Relaxed structures: Si0.71875Ge0.28125/Si0.96875Sn0.03125 on Si0.75Ge0.25(001)

Each layer is strained to the substrate's lattice, and an alloy is one quasirandom cell.

A superlattice of the two layers (Ge11Si84Sn), relaxed in r2SCAN:
96
Lattice="7.7584 0 0 0 7.7584 0 0 0 32.8067" pbc="T T T"
Si 0.003 0.006 0.678
Ge 3.876 0.005 0.677
Si 3.884 3.874 0.673
Si 7.753 3.873 0.673
Si 5.844 0.027 2.044
Si 1.938 3.877 2.019
Si 5.82 3.853 2.025
Si 1.915 0.002 2.065
Si 5.823 1.945 3.411
Si 1.936 1.957 3.396
Si 1.934 5.801 3.392
Ge 5.825 5.815 3.406
Si 0.008 1.969 4.759
Si 3.872 1.965 4.752
Si 0.032 5.79 4.778
Si 3.848 5.793 4.761
Ge 0.042 0.003 6.14
Si 3.89 3.882 6.129
Si 7.748 3.877 6.139
Ge 3.838 7.756 6.13
Ge 1.941 3.88 7.537
Si 5.819 3.885 7.485
Ge 5.815 7.753 7.536
Si 1.945 7.757 7.587
Si 1.962 1.928 8.924
Ge 5.797 1.98 8.923
Si 1.937 5.831 8.947
Ge 5.822 5.778 8.948
Ge 0.033 1.945 10.33
Si 3.849 1.97 10.307
Si 0.027 5.813 10.335
Si 3.853 5.79 10.314
Ge 3.872 0.003 11.682
Si 0.02 3.901 11.71
Si 3.858 3.877 11.687
Si 0.007 7.736 11.704
Si 5.815 3.86 13.016
Si 5.839 0.019 13.051
Si 1.943 3.883 13.076
Si 1.919 7.754 13.084
Si 1.935 1.941 14.425
Si 5.823 1.95 14.401
Si 1.941 5.816 14.437
Ge 5.817 5.808 14.414
Si 3.887 1.943 15.765
Si 7.75 1.949 15.773
Si 0.016 5.809 15.798
Si 3.863 5.815 15.8
Si 3.89 0.007 17.122
Si 7.746 0.005 17.12
Si 3.878 3.872 17.143
Si 0.001 3.874 17.15
Si 1.939 0.007 18.441
Si 5.819 0.001 18.497
Si 1.941 3.872 18.502
Si 5.817 3.878 18.504
Si 1.939 1.907 19.822
Si 1.94 5.852 19.809
Si 5.819 1.938 19.861
Si 5.818 5.821 19.858
Si 0.021 1.916 21.193
Si 3.857 1.915 21.192
Si 0.023 5.843 21.187
Si 3.855 5.843 21.188
Si 0.117 3.88 22.481
Si 3.762 3.88 22.481
Si 0.002 7.757 22.591
Si 3.876 7.757 22.59
Si 1.94 3.879 23.942
Si 1.94 0 23.95
Sn 5.818 3.88 23.951
Si 5.818 7.758 23.959
Si 1.94 1.936 25.311
Si 1.94 5.822 25.311
Si 5.818 1.821 25.42
Si 5.818 5.937 25.42
Si 0.023 1.915 26.71
Si 3.855 1.917 26.714
Si 0.023 5.844 26.709
Si 3.856 5.842 26.713
Si 0.001 3.88 28.034
Si 3.878 3.88 28.044
Si 0.032 7.757 28.089
Si 3.847 7.757 28.09
Si 5.819 -0.001 29.407
Si 1.934 3.882 29.398
Si 5.824 3.88 29.395
Si 1.939 7.756 29.463
Si 5.823 1.943 30.757
Si 1.935 1.956 30.771
Si 1.935 5.803 30.783
Si 5.823 5.815 30.759
Si -0.001 1.943 32.123
Si 3.88 1.968 32.102
Si 3.885 5.791 32.112
Si 7.752 5.815 32.134
